Relaxed structures from a DFT study of an O vacancy near the interface of orthorhombic Hf0.5Zr0.5O2(100) on amorphous SiO2

They can include metastable forms and reference structures, such as a clean host or a free molecule. Learned potentials proposed many of the starting structures, and made any amorphous part.

A periodic cell (Hf25O173Si37Zr25, charge -1, net moment 1 μB), relaxed in HSE06:
260
Lattice="11.3069 0 0 0.0483 11.343 0 0 0 25.8547" pbc="T T T"
O 0.643 1.105 0.014
O 2.983 5.984 0.037
O 9.776 7.961 0.095
O 6.713 1.179 0.217
O 5.06 7.62 0.167
O 7.335 8.916 0.193
O 11.262 10.126 0.203
O 9.321 1.886 0.298
O 0.445 6.737 0.274
O 2.533 10.788 0.31
O 4.955 4.148 0.397
Hf 1.2 4.89 0.83
Zr 9.1 4.174 0.927
Hf 3.629 9.132 0.867
Zr 2.533 1.422 1.349
Zr 4.611 5.82 1.329
Zr 6.698 10.734 1.292
Hf 10.39 0.528 1.408
Hf 5.752 2.736 1.435
Hf 8.173 7.441 1.363
Zr 11.321 8.413 1.408
O 8.696 10.791 1.779
O 10.947 3.903 1.896
O 6.566 6.277 1.874
O 1.959 8.646 1.906
O 7.539 3.356 2.42
O 5.118 10.067 2.372
O 0.705 1.074 2.512
O 1.994 3.189 2.495
O 2.851 5.508 2.456
O 8.844 5.624 2.588
O 4.171 7.754 2.609
O 9.71 7.974 2.61
O 6.493 0.97 2.758
O 10.944 10.189 2.763
O 0.553 6.658 2.923
O 7.362 8.827 2.904
O 2.881 11.339 2.933
O 5.187 4.353 2.964
O 9.704 1.731 3.065
Zr 4.628 0.662 3.634
Zr 0.152 2.872 3.598
Zr 7.019 5.183 3.624
Zr 2.388 7.366 3.6
Zr 9.152 9.751 3.718
Hf 3.366 4.03 3.922
Hf 5.586 8.638 3.939
Hf 7.905 1.887 4.01
Hf 10.206 6.382 4.038
Hf 1.165 10.954 4.021
O 10.327 4.339 4.542
O 5.853 6.625 4.511
O 1.317 8.906 4.529
O 3.511 2.073 4.613
O 8.1 11.199 4.584
O 7.265 3.625 5.05
O 2.754 5.835 5.018
O 5.033 10.378 5.024
O 0.461 1.329 5.061
O 9.544 8.152 5.077
O 1.617 3.6 5.228
O 8.428 5.889 5.239
O 3.904 8.122 5.241
O 10.685 10.427 5.299
O 6.16 1.354 5.351
O 6.976 8.903 5.633
O 9.16 2.105 5.746
O 4.667 4.321 5.69
O 0.185 6.605 5.697
O 2.453 11.151 5.707
Zr 4.551 6.365 6.229
Zr 2.275 1.865 6.293
Zr 9.072 4.14 6.293
Zr 0.054 8.686 6.26
Zr 6.819 10.94 6.28
Hf 10.319 0.688 6.616
Hf 1.327 5.18 6.615
Hf 8.076 7.491 6.59
Hf 3.617 9.729 6.591
Hf 5.805 2.945 6.653
O 6.385 6.31 7.127
O 1.89 8.631 7.142
O 4.095 1.833 7.245
O 10.909 4.054 7.183
O 8.635 10.909 7.206
O 0.777 1.183 7.609
O 3.094 5.726 7.637
O 9.861 8.013 7.64
O 5.367 10.293 7.649
O 7.581 3.495 7.713
O 8.74 5.747 7.844
O 10.998 10.267 7.833
O 1.951 3.453 7.943
O 4.237 8.04 7.863
O 6.485 1.216 7.992
O 0.727 6.33 8.325
O 7.484 8.638 8.318
O 9.735 1.829 8.425
O 5.209 4.047 8.417
O 3.038 10.889 8.363
Zr 0.149 2.935 8.944
Zr 6.912 5.28 8.902
Zr 2.471 7.475 8.852
Zr 9.196 9.789 8.879
Zr 4.71 0.689 8.955
Hf 1.19 10.878 9.134
Hf 10.187 6.473 9.165
Hf 7.895 1.982 9.343
Hf 3.397 4.077 9.344
Hf 5.666 8.76 9.278
O 5.684 6.673 9.694
O 1.2 8.822 9.652
O 10.3 4.413 9.833
O 3.518 2.023 10.015
O 8.286 11.337 9.989
O 0.62 1.268 10.106
O 2.721 5.871 10.236
O 9.584 8.207 10.227
O 5.144 10.518 10.245
O 7.282 3.76 10.406
O 8.394 6.026 10.397
O 10.693 10.431 10.36
O 6.175 1.508 10.64
O 1.583 3.593 10.637
O 3.872 8.252 10.556
O 7.006 9.012 10.939
O 11.305 6.61 10.999
O 9.138 2.268 11.143
O 4.644 4.354 11.051
O 2.247 10.895 11.118
Zr 4.443 6.452 11.438
Zr 0.112 8.719 11.427
Zr 2.15 1.596 11.514
Zr 9.024 4.328 11.482
Hf 9.947 0.462 11.659
Zr 6.719 11.015 11.675
Hf 1.206 5.315 11.842
Hf 8.215 7.61 11.822
Hf 5.886 3.094 12.104
O 6.372 6.418 12.153
O 1.793 8.296 12.292
Hf 3.328 9.55 12.294
O 10.845 4.039 12.524
O 0.239 1.53 12.599
O 8.428 11.178 12.604
O 2.979 5.862 12.818
O 9.882 8.226 12.871
O 10.941 10.38 12.936
O 3.431 1.031 12.978
O 8.769 5.854 12.981
O 6.046 1.314 13.139
O 5.142 10.435 13.068
O 7.439 3.857 13.223
O 4.607 7.773 13.184
O 1.874 3.303 13.288
Si 0.258 2.912 13.412
O 7.277 8.331 13.523
O 4.514 3.461 13.577
Si 6.099 7.279 13.565
Si 4.758 0.539 13.776
O 0.783 5.888 13.773
Si 10.331 9.317 14.006
Si 7.812 5.198 14.134
O 2.708 9.897 14.179
Si 2.261 6.162 14.312
Si 3.151 3.541 14.39
O 6.497 6.07 14.616
O 0.302 8.775 14.815
O 11.023 2.695 14.87
O 9.202 9.603 15.128
O 2.88 4.928 15.165
O 2.515 7.476 15.193
Si 1.872 8.969 15.179
O 4.724 0.665 15.407
O 2.873 2.398 15.506
O 8.708 4.997 15.464
O 0.38 0.31 15.988
Si 11.085 1.784 16.199
Si 4.094 1.817 16.385
O 9.551 7.345 16.461
O 9.546 1.583 16.637
O 5.102 3.085 16.579
Si 9.241 8.935 16.613
Si 9.427 5.756 16.712
O 1.787 9.576 16.703
O 10.826 5.016 17.064
Si 0.551 10.515 17.162
O 0.585 2.654 17.293
O 7.525 2.977 17.442
O 7.814 9.119 17.405
O 10.46 9.691 17.385
Si 6.054 3.482 17.82
O 3.651 1.368 17.889
Si 8.78 2.128 17.943
Si 11.139 3.819 18.126
O 8.622 5.51 18.071
O 6.09 5.064 18.187
O 0.759 0.027 18.522
O 9.811 3.094 18.742
O 8.277 0.868 18.795
Si 7.139 8.854 18.875
Si 7.349 5.739 18.996
O 5.56 2.626 19.097
O 5.532 9.012 19.159
O 0.746 4.316 19.332
O 7.353 7.314 19.258
Si 4.229 1.753 19.377
O 1.519 6.801 19.73
O 0.766 9.296 19.894
O 7.882 9.855 19.898
Si 0.417 10.855 20.008
Si 8.613 11.277 20.075
O 4.611 0.402 20.15
O 10.17 11.042 20.285
O 7.497 4.984 20.404
Si 1.236 5.365 20.429
O 3.323 2.561 20.458
O 3.218 8.673 20.509
Si 1.68 8.177 20.562
Si 4.827 8.728 20.613
O 2.605 4.914 21.12
O 1.134 0.274 21.195
O 5.111 4.28 21.257
O 5.361 7.368 21.306
O 8.043 0.712 21.36
Si 3.624 3.76 21.547
O 0.153 5.571 21.617
Si 4.732 0.046 21.734
Si 6.638 4.516 21.688
O 5.27 9.863 21.681
O 1.042 7.98 22.04
O 7.305 3.151 22.201
O 3.347 0.121 22.513
O 5.753 1.032 22.494
Si 7.275 1.568 22.458
Si 1.781 0.441 22.662
O 6.616 5.678 22.817
Si 0.455 6.655 22.797
Si 5.598 6.936 22.853
O 3.534 3.429 23.127
O 1.584 1.906 23.287
O 4.193 6.593 23.544
O 1.679 6.21 23.728
O 10.442 6.814 23.699
O 6.288 8.142 23.706
O 1.193 10.756 23.746
O 8.054 1.323 23.847
Si 2.605 2.732 24.291
Si 2.921 6.866 24.529
O 2.788 8.398 25.004
Si 5.985 8.662 25.187
Si 7.934 1.958 25.313
O 1.772 3.701 25.276
Si 10.232 6.451 25.29
Si 1.136 10.979 25.339
O 3.396 1.825 25.368
O 7.584 3.501 25.522
O 10.637 4.805 25.505
O 5.26 10.073 25.538
O 8.637 5.957 25.818

A periodic cell (Hf25O173Si37Zr25, charge -2), relaxed in HSE06:
260
Lattice="11.3069 0 0 0.0483 11.343 0 0 0 25.8547" pbc="T T T"
O 0.626 1.134 0.021
O 2.984 6.005 0.039
O 9.774 8.002 0.074
O 6.693 1.312 0.184
O 5.045 7.655 0.18
O 7.307 8.964 0.24
O 11.236 10.155 0.187
O 9.303 1.889 0.313
O 0.446 6.765 0.263
O 2.508 10.793 0.285
O 4.967 4.147 0.397
Zr 9.1 4.194 0.911
Hf 1.194 4.916 0.859
Hf 3.627 9.171 0.891
Zr 6.635 10.863 1.227
Zr 4.622 5.826 1.323
Hf 10.368 0.538 1.427
Zr 2.561 1.4 1.354
Hf 8.181 7.476 1.373
Zr 11.327 8.449 1.38
Hf 5.668 2.728 1.514
O 8.658 10.801 1.796
O 10.939 3.892 1.888
O 6.578 6.293 1.854
O 1.958 8.621 1.893
O 7.538 3.361 2.404
O 2.867 5.469 2.443
O 5.189 10.016 2.376
O 0.714 1.057 2.521
O 1.964 3.171 2.485
O 8.853 5.638 2.585
O 4.167 7.743 2.627
O 9.762 7.971 2.597
O 6.528 0.973 2.766
O 10.935 10.193 2.753
O 0.572 6.575 2.906
O 2.878 11.247 2.915
O 5.21 4.419 2.96
O 7.42 8.703 3.008
O 9.707 1.727 3.079
Zr 4.626 0.635 3.567
Zr 0.158 2.864 3.594
Zr 7.039 5.194 3.602
Zr 2.388 7.314 3.595
Zr 9.135 9.745 3.708
Hf 3.415 3.899 3.853
Hf 5.596 8.621 3.948
Hf 7.9 1.896 4.009
Hf 10.218 6.378 4.027
Hf 1.162 10.934 4.018
O 10.324 4.329 4.542
O 5.861 6.61 4.531
O 1.294 8.865 4.509
O 3.445 1.969 4.622
O 8.103 11.195 4.6
O 7.27 3.634 5.048
O 2.756 5.826 5.03
O 5.028 10.373 5.03
O 0.449 1.315 5.067
O 9.545 8.141 5.076
O 1.627 3.58 5.22
O 8.438 5.886 5.239
O 3.912 8.106 5.251
O 10.682 10.411 5.298
O 6.163 1.356 5.351
O 4.654 4.268 5.677
O 0.184 6.586 5.699
O 6.963 8.9 5.671
O 2.406 11.1 5.734
O 9.153 2.099 5.759
Zr 4.545 6.328 6.199
Zr 0.056 8.67 6.244
Zr 2.265 1.841 6.294
Zr 9.077 4.135 6.283
Zr 6.81 10.94 6.272
Hf 10.313 0.671 6.605
Hf 5.81 2.931 6.649
Hf 1.345 5.159 6.59
Hf 8.075 7.478 6.581
Hf 3.621 9.711 6.584
O 6.382 6.287 7.13
O 1.889 8.604 7.139
O 4.096 1.815 7.248
O 10.914 4.037 7.18
O 8.628 10.898 7.217
O 0.761 1.168 7.618
O 3.102 5.699 7.647
O 9.858 8.002 7.64
O 7.584 3.486 7.721
O 5.366 10.283 7.66
O 8.743 5.736 7.845
O 10.997 10.249 7.831
O 1.951 3.434 7.944
O 4.234 8.03 7.875
O 6.485 1.204 7.999
O 0.73 6.313 8.323
O 7.486 8.614 8.339
O 9.731 1.817 8.436
O 5.211 4.034 8.423
O 3.035 10.879 8.372
Zr 2.466 7.461 8.839
Zr 4.703 0.678 8.948
Zr 0.144 2.926 8.934
Zr 6.91 5.274 8.891
Zr 9.193 9.777 8.871
Hf 1.183 10.872 9.125
Hf 10.19 6.466 9.155
Hf 7.893 1.977 9.339
Hf 3.395 4.076 9.331
Hf 5.662 8.752 9.274
O 5.682 6.664 9.702
O 1.204 8.814 9.656
O 10.298 4.405 9.833
O 3.518 2.015 10.018
O 8.287 11.33 10.001
O 0.62 1.26 10.109
O 2.722 5.865 10.241
O 9.587 8.198 10.231
O 5.145 10.51 10.253
O 7.279 3.755 10.413
O 8.394 6.02 10.397
O 10.692 10.423 10.358
O 6.175 1.502 10.646
O 1.581 3.588 10.637
O 3.873 8.246 10.572
O 11.309 6.604 10.997
O 7.003 9.006 10.953
O 9.136 2.265 11.148
O 4.639 4.344 11.056
O 2.249 10.888 11.124
Zr 4.447 6.444 11.437
Zr 0.113 8.713 11.42
Zr 2.15 1.591 11.506
Zr 9.025 4.324 11.476
Hf 9.941 0.457 11.652
Zr 6.72 11.01 11.673
Hf 1.21 5.31 11.834
Hf 8.216 7.603 11.817
Hf 5.888 3.09 12.096
O 6.376 6.407 12.159
O 1.787 8.296 12.305
Hf 3.328 9.542 12.286
O 10.846 4.038 12.521
O 0.236 1.526 12.602
O 8.428 11.176 12.611
O 2.977 5.862 12.82
O 9.882 8.221 12.872
O 10.94 10.378 12.934
O 3.428 1.039 12.985
O 8.772 5.848 12.983
O 6.044 1.311 13.144
O 5.135 10.433 13.071
O 7.439 3.849 13.229
O 4.611 7.762 13.195
O 1.875 3.304 13.287
Si 0.26 2.911 13.404
O 7.282 8.319 13.531
O 4.52 3.464 13.585
Si 6.103 7.269 13.568
Si 4.753 0.539 13.774
O 0.779 5.887 13.772
Si 10.327 9.317 14
Si 7.814 5.19 14.131
O 2.709 9.895 14.183
Si 2.255 6.164 14.309
Si 3.152 3.545 14.386
O 6.5 6.061 14.623
O 0.294 8.782 14.824
O 11.031 2.707 14.868
O 9.197 9.604 15.125
O 2.876 4.93 15.165
O 2.502 7.475 15.199
Si 1.867 8.972 15.177
O 4.72 0.664 15.41
O 2.874 2.406 15.511
O 8.709 4.994 15.467
O 0.379 0.318 15.983
Si 11.092 1.795 16.194
Si 4.093 1.818 16.385
O 9.54 7.347 16.47
O 9.553 1.598 16.633
O 5.111 3.08 16.586
Si 9.234 8.939 16.61
Si 9.423 5.756 16.713
O 1.78 9.584 16.705
O 10.826 5.024 17.069
Si 0.542 10.523 17.157
O 0.591 2.665 17.292
O 7.807 9.129 17.403
O 10.452 9.697 17.383
O 7.531 2.969 17.459
Si 6.058 3.473 17.829
O 3.648 1.374 17.892
Si 8.793 2.126 17.948
Si 11.145 3.827 18.128
O 8.621 5.502 18.074
O 6.091 5.054 18.197
O 0.733 0.052 18.513
O 9.822 3.095 18.748
O 8.309 0.854 18.792
Si 7.138 8.857 18.875
Si 7.349 5.736 19
O 5.564 2.615 19.104
O 7.348 7.313 19.24
O 5.535 9.022 19.177
O 0.75 4.328 19.333
Si 4.223 1.756 19.383
O 1.512 6.816 19.724
O 0.812 9.327 19.872
O 7.894 9.846 19.899
Si 0.425 10.874 20.007
Si 8.624 11.269 20.081
O 4.591 0.403 20.158
O 10.177 11.023 20.309
O 7.502 4.997 20.414
Si 1.243 5.381 20.428
O 3.323 2.578 20.458
O 3.232 8.655 20.532
Si 1.685 8.189 20.562
Si 4.839 8.733 20.637
O 2.624 4.938 21.098
O 1.139 0.31 21.182
O 5.121 4.284 21.26
O 5.398 7.386 21.329
O 8.031 0.709 21.351
Si 3.628 3.777 21.55
O 0.167 5.58 21.621
Si 4.72 0.061 21.746
Si 6.645 4.521 21.701
O 5.264 9.88 21.699
O 1.01 8.006 22.022
O 7.316 3.149 22.189
O 3.334 0.145 22.52
O 5.749 1.049 22.49
Si 7.278 1.568 22.46
Si 1.769 0.479 22.662
O 6.624 5.678 22.831
Si 0.456 6.676 22.799
Si 5.619 6.948 22.882
O 3.523 3.455 23.125
O 1.57 1.947 23.275
O 4.206 6.616 23.555
O 1.699 6.254 23.708
O 10.442 6.827 23.694
O 6.315 8.145 23.738
O 1.162 10.798 23.734
O 8.06 1.31 23.841
Si 2.58 2.775 24.298
Si 2.928 6.896 24.542
O 2.79 8.427 25.01
Si 5.979 8.689 25.209
Si 7.95 2.023 25.282
O 1.754 3.762 25.257
Si 10.229 6.48 25.293
Si 1.109 11.015 25.333
O 3.364 1.856 25.363
O 7.716 3.589 25.374
O 10.638 4.837 25.511
O 5.232 10.103 25.498
O 8.643 5.999 25.825
